Relaxed surfaces of Sn2OI2 (C2/m)

Miller indices refer to the conventional cell with roughly a = 13.4 Å, b = 6.5 Å, c = 9.7 Å, beta = 125.9°. A slab's termination, or an adsorbate's site, needn't be the most stable one. Unless it was free, the lattice is the bulk crystal's, which may come from another functional.

A (31-1) slab (12 I, 6 O and 12 Sn atoms), relaxed in r2SCAN+rVV10 with the first 12 atoms held:
30
Lattice="8.2354 0 0 -3.9007 10.595 0 0 0 25.0528" pbc="T T F"
Sn 0.198 1.779 10.609
Sn 4.74 7.716 10.975
Sn 4.968 2.939 11.487
O 6.744 1.802 11.779
I 1.207 8.67 12.183
I 1.666 3.961 12.438
I -2.495 10.28 12.615
I -2.035 5.572 12.869
O 4.563 1.844 13.274
Sn 6.34 0.707 13.566
Sn 2.667 6.526 14.078
Sn 2.874 1.868 14.444
Sn 2.16 7.638 7.293
Sn -1.347 8.732 8.049
O 0.448 7.626 8.389
I -1.124 3.918 8.679
I 3.552 9.843 8.802
I 3.363 5.574 8.917
I 3.548 0.658 9.171
O -1.78 7.685 9.827
Sn -0.029 6.443 10.132
Sn -0.799 7.798 14.921
O 0.951 6.557 15.226
I -0.476 2.988 15.881
I 4.044 8.668 16.136
I 3.855 4.398 16.251
I 0.295 10.323 16.374
O -1.277 6.615 16.664
Sn 0.518 5.509 17.004
Sn 5.247 6.603 17.759
